Relaxed surfaces of YKPt7 (R-3m)

Miller indices refer to the conventional cell with roughly a = 5.4 Å, c = 41.0 Å. A slab's termination, or an adsorbate's site, needn't be the most stable one. Unless it was free, the lattice is the bulk crystal's, which may come from another functional.

A (0001) slab with KPt6Y beyond the crystal's formula (4 K, 27 Pt and 4 Y atoms), relaxed in r2SCAN:
35
Lattice="5.3532 0 0 -2.6766 4.636 0 0 0 41.2498" pbc="T T F"
K 0 0 7.567
Pt -1.337 2.319 9.541
Pt 1.337 2.319 9.541
Pt 0 4.635 9.541
Y 0 0 11.613
Pt 2.677 1.545 11.726
Pt 0 3.091 11.731
Pt -1.336 2.319 13.913
Pt 1.336 2.319 13.913
Pt 0 4.634 13.913
Y 0 0 16.011
Pt 2.677 1.545 16.092
Pt 0 3.091 16.124
Pt 2.677 0.001 18.314
Pt 1.339 2.318 18.314
Pt 4.014 2.318 18.314
K 0 0 20.045
Pt 2.677 1.545 20.625
K 0 3.091 21.204
Pt 1.339 0.773 22.936
Pt 4.014 0.773 22.936
Pt 2.677 3.09 22.936
Pt 0 0 25.126
Pt 2.677 1.545 25.158
Y 0 3.091 25.239
Pt 1.336 0.771 27.337
Pt 4.017 0.771 27.337
Pt 2.677 3.093 27.337
Pt 0 0 29.519
Pt 2.677 1.545 29.524
Y 0 3.091 29.637
Pt 1.337 0.772 31.709
Pt 4.016 0.772 31.709
Pt 2.677 3.092 31.709
K 0 3.091 33.683

A (0001) slab with Pt14Y2 beyond the crystal's formula (6 K, 56 Pt and 8 Y atoms), relaxed in r2SCAN:
70
Lattice="5.3532 0 0 0 9.272 0 0 0 41.2498" pbc="T T F"
K 0 9.262 7.419
Pt 2.677 4.625 9.312
Pt 1.334 2.294 9.501
Pt 4.02 2.294 9.501
Pt 0 4.626 9.487
Pt 1.338 6.962 9.499
Pt 4.016 6.962 9.499
Pt 2.677 9.263 9.543
Y 0 9.267 11.506
Pt 2.677 1.54 11.727
Pt 0 3.081 11.724
Pt 0 6.186 11.717
Pt 2.677 7.719 11.731
Y 2.677 4.63 12.044
Pt 1.334 2.308 13.907
Pt 4.019 2.308 13.907
Pt 0 4.63 13.907
Pt 1.338 6.955 13.907
Pt 4.015 6.955 13.907
Pt 2.677 9.264 13.905
Y 0 9.268 15.998
Pt 2.677 1.54 16.085
Pt 0 3.086 16.116
Pt 0 6.179 16.086
Pt 2.677 7.721 16.115
Y 2.677 4.631 16.208
Pt 2.677 -0.001 18.304
Pt 1.341 2.321 18.309
Pt 4.013 2.321 18.309
Pt 0 4.634 18.309
Pt 1.339 6.948 18.307
Pt 4.014 6.948 18.307
K 0 0.001 20.039
K 2.677 4.634 20.069
Pt 2.677 1.545 20.625
Pt 0 6.181 20.625
K 0 3.09 21.211
K 2.677 7.728 21.181
Pt 1.341 0.77 22.941
Pt 4.013 0.77 22.941
Pt 2.677 3.091 22.946
Pt 1.339 5.414 22.943
Pt 4.014 5.414 22.943
Pt 0 7.729 22.94
Y 2.677 7.731 25.042
Pt 0 0.004 25.134
Pt 2.677 4.642 25.135
Pt 2.677 1.551 25.165
Pt 0 6.184 25.164
Y 0 3.094 25.251
Pt 1.334 0.782 27.342
Pt 4.019 0.782 27.342
Pt 2.677 3.099 27.344
Pt 1.338 5.408 27.343
Pt 4.015 5.408 27.343
Pt 0 7.733 27.342
Y 2.677 7.732 29.206
Pt 0 0.01 29.526
Pt 2.677 1.551 29.523
Pt 2.677 4.644 29.519
Pt 0 6.177 29.533
Y 0 3.096 29.743
Pt 1.334 0.797 31.749
Pt 4.02 0.797 31.749
Pt 2.677 3.1 31.706
Pt 1.338 5.401 31.751
Pt 4.016 5.401 31.751
Pt 0 7.737 31.762
Pt 2.677 7.738 31.937
K 0 3.1 33.831

A (0001) slab (4 K, 28 Pt and 4 Y atoms), relaxed in r2SCAN:
36
Lattice="5.3532 0 0 0 9.272 0 0 0 28.9738" pbc="T T F"
K 2.677 1.719 7.996
Pt 0 9.244 7.988
K 0 6.059 8.052
Pt 0 1.582 10.067
Pt 1.332 3.896 10.148
Pt 4.021 3.896 10.148
Pt 1.35 8.468 10.091
Pt 4.003 8.468 10.091
Pt 2.677 6.169 10.16
Y 2.677 1.55 12.24
Y 0 6.183 12.235
Pt 0 0.004 12.308
Pt 0 3.008 12.293
Pt 2.677 4.63 12.32
Pt 2.677 7.807 12.294
Pt 0 1.545 14.487
Pt 1.333 3.87 14.473
Pt 4.021 3.87 14.473
Pt 2.677 6.181 14.487
Pt 1.333 8.493 14.5
Pt 4.021 8.493 14.5
Pt 0 0.083 16.681
Y 2.677 1.541 16.734
Pt 0 3.086 16.666
Pt 2.677 4.556 16.68
Y 0 6.18 16.738
Pt 2.677 7.733 16.654
Pt 2.677 6.194 18.813
Pt 1.332 8.466 18.826
Pt 4.021 8.466 18.826
Pt 0 1.509 18.906
Pt 1.35 3.894 18.883
Pt 4.003 3.894 18.883
K 0 6.304 20.922
K 2.677 1.372 20.978
Pt 0 3.119 20.986
